Relaxed surfaces of Cr2ZrTe4 (C2/m)

Miller indices refer to the conventional cell with roughly a = 14.7 Å, b = 4.0 Å, c = 6.9 Å, beta = 117.7°. A slab's termination, or an adsorbate's site, needn't be the most stable one. Unless it was free, the lattice is the bulk crystal's, which may come from another functional.

A (001) slab (4 Cr, 8 Te and 2 Zr atoms, net moment 15.6 μB), relaxed in r2SCAN+rVV10:
14
Lattice="3.9779 0 0 1.989 7.4543 0 0 0 24.9991" pbc="T T F"
Te 1.989 4.464 7.45
Te 3.978 0.774 8.109
Cr 3.978 6.387 8.112
Zr 3.978 3.432 9.345
Te 3.978 5.929 10.838
Cr 3.978 0.363 10.876
Te 1.989 2.429 11.24
Te 3.978 0.488 13.759
Cr 1.989 2.554 14.123
Te 3.978 4.442 14.161
Zr 3.978 6.939 15.654
Te 1.989 2.143 16.891
Cr 3.978 3.984 16.887
Te 1.989 5.907 17.549

A (51-1) slab (10 Cr, 20 Te and 5 Zr atoms, net moment 38.1 μB), relaxed in r2SCAN+rVV10:
35
Lattice="8.1419 0 0 0.118 9.4912 0 0 0 25.3116" pbc="T T F"
Te 3.913 5.964 7.459
Te 8.039 6.122 7.576
Cr 5.937 4.249 7.891
Te 7.961 2.269 7.964
Cr 1.97 4.187 8.042
Te 3.98 2.31 8.099
Zr 7.987 8.936 8.243
Te 2.006 8.593 9.872
Te 5.931 8.51 9.997
Cr 3.87 6.536 10.113
Zr 5.894 1.961 10.171
Cr 8.197 6.601 10.395
Te 1.926 4.656 10.707
Te 6.055 4.813 10.654
Te 3.962 1.539 12.31
Te 7.996 1.613 12.27
Cr 1.932 9.195 12.546
Zr 4.005 4.441 12.656
Cr 6.196 9.179 12.765
Te 4.048 7.344 13.001
Te 8.156 7.269 13.042
Te 6.085 4.226 14.605
Te 1.955 4.069 14.657
Cr 7.954 2.282 14.917
Zr 2.116 6.922 15.141
Cr 4.14 2.346 15.198
Te 2.079 0.373 15.314
Te 6.004 0.289 15.439
Zr 0.141 9.437 17.068
Te 4.03 6.572 17.213
Cr 6.04 4.695 17.269
Te 8.191 6.614 17.348
Cr 2.074 4.634 17.42
Te 8.113 2.76 17.735
Te 4.097 2.919 17.852

A (11-1) slab (6 Cr, 12 Te and 3 Zr atoms, net moment 24 μB), relaxed in r2SCAN+rVV10:
21
Lattice="7.6452 0 0 3.38 6.9353 0 0 0 24.2369" pbc="T T F"
Te 1.555 0.971 7.42
Te 7.106 4.291 7.402
Cr 1.836 3.475 8.501
Zr 6.842 1.822 8.77
Cr 7.076 6.716 8.754
Te 9.647 6.004 9.5
Te 4.145 2.436 9.645
Te 5.856 5.941 11.045
Te 8.173 2.505 11.109
Cr 8.383 5.211 11.861
Zr 5.575 3.29 12.118
Cr 2.768 1.37 12.376
Te 2.978 4.076 13.128
Te 5.295 0.64 13.192
Te 7.006 4.145 14.592
Te 1.504 0.577 14.737
Zr 4.309 4.758 15.467
Cr 7.455 6.8 15.482
Cr 1.67 3.106 15.736
Te 4.045 2.29 16.835
Te 9.596 5.61 16.817

A (40-1) slab (6 Cr, 12 Te and 3 Zr atoms, net moment 23.9 μB), relaxed in r2SCAN+rVV10:
21
Lattice="3.9779 0 0 1.989 12.4239 0 0 0 24.6152" pbc="T T F"
Te 3.978 3.968 7.396
Te 1.989 11.067 7.434
Cr 3.978 1.261 8.024
Zr 1.989 5.528 8.747
Te 3.978 7.638 9.195
Cr 3.978 10.675 9.236
Te 1.989 1 9.795
Te 1.989 4.559 11.315
Te 1.989 10.203 11.276
Cr 1.989 7.377 11.385
Zr 3.978 12.1 12.308
Cr 3.978 4.399 13.23
Te 3.978 1.573 13.339
Te 3.978 7.217 13.301
Te 3.978 10.775 14.82
Cr 1.989 1.101 15.38
Te 1.989 4.137 15.421
Zr 3.978 6.248 15.869
Cr 1.989 10.514 16.591
Te 3.978 0.709 17.181
Te 1.989 7.807 17.219

A (110) slab (6 Cr, 12 Te and 3 Zr atoms, net moment 24 μB), relaxed in r2SCAN+rVV10:
21
Lattice="7.104 0 0 3.4764 6.8091 0 0 0 25.3792" pbc="T T F"
Te 1.106 1.001 7.5
Te 5.564 3.856 7.871
Cr 3.454 2.229 8.182
Zr 3.721 5.623 9.064
Te 4.796 0.195 9.257
Cr 6.837 2.061 9.653
Te 2.185 3.406 10.29
Te 4.736 6.729 11.369
Cr 3.68 1.243 11.612
Te 5.823 2.854 12.107
Zr 3.476 4.485 12.69
Te 8.233 6.116 13.272
Cr 6.9 0.918 13.768
Te 2.217 2.241 14.01
Te 4.768 5.564 15.089
Cr 3.744 0.1 15.726
Te 5.784 1.966 16.122
Zr 3.232 3.348 16.315
Cr 3.499 6.741 17.198
Te 8.493 5.115 17.508
Te 2.37 1.161 17.88

A (511) slab (12 Cr, 24 Te and 6 Zr atoms, net moment 46.1 μB), relaxed in r2SCAN+rVV10:
42
Lattice="8.1419 0 0 1.6937 12.3125 0 0 0 26.2869" pbc="T T F"
Te 5.947 11.326 7.507
Te 4.361 4.356 7.571
Cr 4.263 1.628 7.913
Zr 5.775 6.41 8.819
Te 7.868 8.326 9.323
Te 3.875 8.366 9.273
Te 1.962 1.559 9.524
Cr 4.138 11.119 9.515
Cr 7.636 11.168 9.632
Te 6.194 1.567 9.73
Zr 4.039 3.41 10.379
Te 1.921 5.303 11.122
Cr 1.887 8.043 11.186
Te 1.806 10.902 11.231
Te 6.035 5.349 11.328
Cr 5.837 8.36 11.325
Te 5.867 11.045 11.688
Zr 2.031 0.535 12.265
Te 8.164 2.418 13.13
Te 4.059 2.453 13.127
Cr 8.227 5.151 13.133
Cr 3.788 5.276 13.154
Te 3.851 8.009 13.156
Te 7.956 7.974 13.16
Zr 1.843 9.892 14.021
Te 7.842 11.695 14.599
Cr 6.178 2.067 14.962
Te 5.98 5.078 14.959
Cr 1.986 2.384 15.101
Te 3.761 11.838 15.056
Te 1.952 5.124 15.165
Zr 7.976 7.017 15.907
Te 5.822 8.859 16.557
Cr 6.073 11.571 16.655
Te 1.911 8.868 16.763
Cr 9.571 11.621 16.772
Te 4.147 2.101 16.964
Te 8.14 2.061 17.014
Zr 6.24 4.017 17.468
Cr 7.752 8.799 18.374
Te 7.655 6.071 18.716
Te 7.762 11.414 18.78

A (11-2) slab (8 Cr, 16 Te and 4 Zr atoms, net moment 30.1 μB), relaxed in r2SCAN+rVV10:
28
Lattice="7.7151 0 0 -2.3239 9.2031 0 0 0 25.5501" pbc="T T F"
Te 4.629 5.902 7.514
Cr -0.925 7.175 8.612
Te 2.519 2.881 8.758
Te 1.536 8.479 8.905
Zr 2.266 5.697 9.116
Cr 4.89 4.034 9.493
Te -2.2 9.018 10.047
Te -0.409 5.099 10.209
Cr 2.493 0.961 10.82
Zr 3.042 8.574 11.48
Te 4.941 2.217 11.569
Te 3.473 5.702 11.582
Cr -1.718 6.935 11.902
Te 1.277 2.449 12.742
Te 0.51 8.214 12.808
Cr 3.506 3.729 13.648
Te 6.03 4.962 13.968
Te 4.562 8.447 13.981
Zr 6.46 2.089 14.07
Cr 1.619 0.499 14.73
Te 2.196 5.564 15.341
Te 3.987 1.645 15.503
Cr 4.613 6.63 16.057
Zr -0.479 4.966 16.434
Te 0.252 2.185 16.645
Te -0.732 7.783 16.792
Cr 2.712 3.489 16.938
Te 4.873 4.761 18.036

A (51-3) slab (12 Cr, 24 Te and 6 Zr atoms, net moment 46.3 μB), relaxed in r2SCAN+rVV10:
42
Lattice="7.6452 0 0 1.3102 12.3592 0 0 0 27.6097" pbc="T T F"
Te 5.33 1.244 7.647
Te 5.991 8.235 8.406
Cr 6.416 10.927 8.386
Zr 6.4 3.304 9.212
Te 3.975 4.6 9.426
Te 1.16 10.731 9.435
Cr 8.317 8.136 9.856
Cr 3.998 1.747 10.103
Te 8.117 5.35 10.187
Te 4.802 11.486 10.436
Zr 5.548 6.719 10.808
Te 2.991 7.919 11.362
Te 6.508 1.757 11.453
Cr 7.342 11.361 11.659
Cr 2.768 5.127 11.974
Te 2.579 2.412 12.304
Te 7.033 8.606 12.393
Zr 4.526 9.941 12.88
Te 5.23 5.12 13.301
Te 1.955 11.185 13.378
Cr 4.998 2.423 13.669
Cr 1.738 8.391 13.941
Te 6.091 11.989 14.232
Te 1.506 5.695 14.308
Zr 2.21 0.874 14.73
Te 7.349 2.209 15.217
Te 4.157 8.403 15.306
Cr 3.968 5.688 15.636
Cr 8.35 11.812 15.951
Te 3.745 2.896 16.248
Te 7.874 9.057 16.156
Zr 1.188 4.096 16.802
Te 3.244 11.688 17.173
Te 6.264 5.465 17.422
Cr 2.738 9.067 17.507
Cr 6.065 2.679 17.754
Te 5.576 0.083 18.175
Te 2.761 6.214 18.184
Zr 7.981 7.511 18.398
Te 0.746 2.58 19.203
Cr 1.63 12.247 19.223
Te 1.406 9.57 19.963

A (71-3) slab (12 Cr, 24 Te and 6 Zr atoms, net moment 46.7 μB), relaxed in r2SCAN+rVV10 with the first 20 atoms held:
42
Lattice="7.6452 0 0 -0.1257 13.8876 0 0 0 26.0553" pbc="T T F"
Zr 6.485 10.46 10.816
Cr 2.68 6.916 10.967
Te 1.403 11.586 11.622
Te 1.357 4.642 11.689
Te 5.128 5.818 11.676
Te 4.956 12.761 11.742
Cr 3.805 3.544 12.398
Zr 0 0 12.549
Cr 3.715 10.344 12.7
Te 2.564 1.126 13.355
Te 2.392 8.07 13.422
Te 6.163 9.246 13.409
Te 6.116 2.301 13.475
Cr 4.84 6.972 14.131
Zr 1.035 3.428 14.282
Cr 4.75 13.771 14.433
Te 3.599 4.554 15.089
Te 7.198 12.673 15.142
Te 7.151 5.729 15.209
Te 3.427 11.497 15.155
Te 6.666 11.128 8.009
Te 2.762 12.772 8.192
Te 3.153 5.792 8.314
Cr 1.586 10.354 8.83
Zr 5.369 7.144 9.319
Cr 0.398 12.885 9.31
Cr 2.099 3.509 9.391
Te 0.383 8.048 9.739
Te 0.348 1.481 10.02
Te 4.333 2.322 9.994
Te 3.874 9.349 10.012
Cr 2.866 0.182 10.64
Zr 2.013 6.913 15.87
Cr 5.987 10.359 15.958
Cr 5.901 3.32 16.052
Te 4.453 1.196 16.834
Te 0.598 2.223 16.909
Te 4.619 7.786 16.918
Te 0.659 9.092 17.202
Cr 6.709 0.019 17.417
Zr 3.262 10.094 17.487
Te 5.434 11.582 18.473

A (021) slab (12 Cr, 24 Te and 6 Zr atoms, net moment 48 μB), relaxed in r2SCAN+rVV10:
42
Lattice="7.6452 0 0 0.1497 12.7086 0 0 0 27.1009" pbc="T T F"
Te 5.899 6.388 7.467
Te 3.734 9.486 8.37
Cr 0.398 5.104 8.584
Te 2.82 3.963 8.665
Zr 3.517 6.686 9.002
Cr 6.12 8.446 9.23
Te 1.46 0.247 9.316
Te 0.848 7.281 10.184
Te 6.858 3.396 10.257
Cr 3.757 11.469 10.289
Zr 6.803 0.619 10.892
Cr 1.816 2.522 10.877
Te 6.303 10.552 10.891
Te 4.849 6.778 11.439
Te 4.078 1.087 11.828
Cr 7.205 5.445 12.104
Te 2.591 10.133 12.33
Zr 2.305 7.294 12.767
Te 1.971 4.421 12.898
Cr 5.08 9.163 12.961
Te 0.587 0.814 13.235
Te 7.334 7.762 13.866
Cr 2.991 12.121 14.14
Te 5.95 4.155 14.203
Zr 5.615 1.282 14.334
Te 5.479 11.152 14.771
Cr 0.716 3.131 14.997
Te 3.842 7.489 15.273
Te 3.072 1.798 15.662
Cr 6.104 6.054 16.224
Zr 1.118 7.957 16.209
Te 1.768 10.733 16.21
Te 1.063 5.18 16.844
Cr 4.313 9.815 16.811
Te 7.073 1.295 16.917
Te 6.46 8.329 17.785
Cr 1.801 0.13 17.87
Zr 4.403 1.89 18.099
Te 5.1 4.613 18.436
Cr 7.522 3.472 18.517
Te 4.336 11.798 18.731
Te 2.021 2.188 19.634

A (113) slab (12 Cr, 24 Te and 6 Zr atoms, net moment 46 μB), relaxed in r2SCAN+rVV10:
42
Lattice="7.7151 0 0 0.2637 13.8857 0 0 0 26.9179" pbc="T T F"
Cr 0.44 0.29 7.974
Te 5.679 1.08 8.23
Te 2.026 2.413 8.189
Cr 7.137 3.195 9.327
Zr 3.521 13.881 9.442
Te 1.194 12.287 9.709
Te 0.765 5.694 9.938
Te 5.034 11.548 9.99
Te 4.877 4.539 10.056
Cr 6.633 13.671 10.697
Zr 2.261 3.456 10.924
Cr 6.17 6.626 11.184
Te 7.538 9.055 11.591
Te 7.572 2.05 11.781
Te 3.866 7.865 11.829
Te 3.709 1.075 11.917
Cr 5.277 3.375 12.53
Cr 5.065 10.219 12.537
Zr 1.273 6.798 12.669
Te 2.71 11.427 13.267
Te 6.509 12.496 13.313
Te 2.777 4.429 13.605
Te 6.576 5.498 13.651
Zr 0.298 10.127 14.249
Cr 4.221 6.707 14.381
Cr 4.01 13.551 14.388
Te 5.314 1.965 15.001
Te 1.451 0.99 15.137
Te 5.42 9.06 15.089
Te 1.749 7.87 15.327
Cr 3.116 10.3 15.734
Zr 7.025 13.47 15.994
Cr 2.654 3.255 16.221
Te 4.252 5.378 16.928
Te 4.41 12.387 16.861
Te 0.806 11.232 16.98
Te 0.377 4.639 17.209
Zr 5.766 3.044 17.476
Cr 2.15 13.73 17.591
Te 6.997 0.627 18.729
Te 3.344 1.96 18.688
Cr 0.867 2.75 18.944

A (100) slab (4 Cr, 8 Te and 2 Zr atoms, net moment 15.9 μB), relaxed in r2SCAN+rVV10 with the first 5 atoms held:
14
Lattice="3.9779 0 0 0 7.104 0 0 0 28.1523" pbc="T T F"
Zr 1.989 3.476 12.37
Te 1.989 1.108 14.012
Te 0 4.661 14.14
Cr 0 0.028 15.535
Cr 1.989 3.298 15.717
Te 0 5.149 7.583
Cr 1.989 4.11 9.088
Cr 0 6.955 9.538
Te 0 2.486 10.399
Te 1.989 6.036 11.076
Te 1.989 5.718 17.152
Te 0 2.247 17.287
Zr 0 7.071 18.872
Te 1.989 0.317 20.769
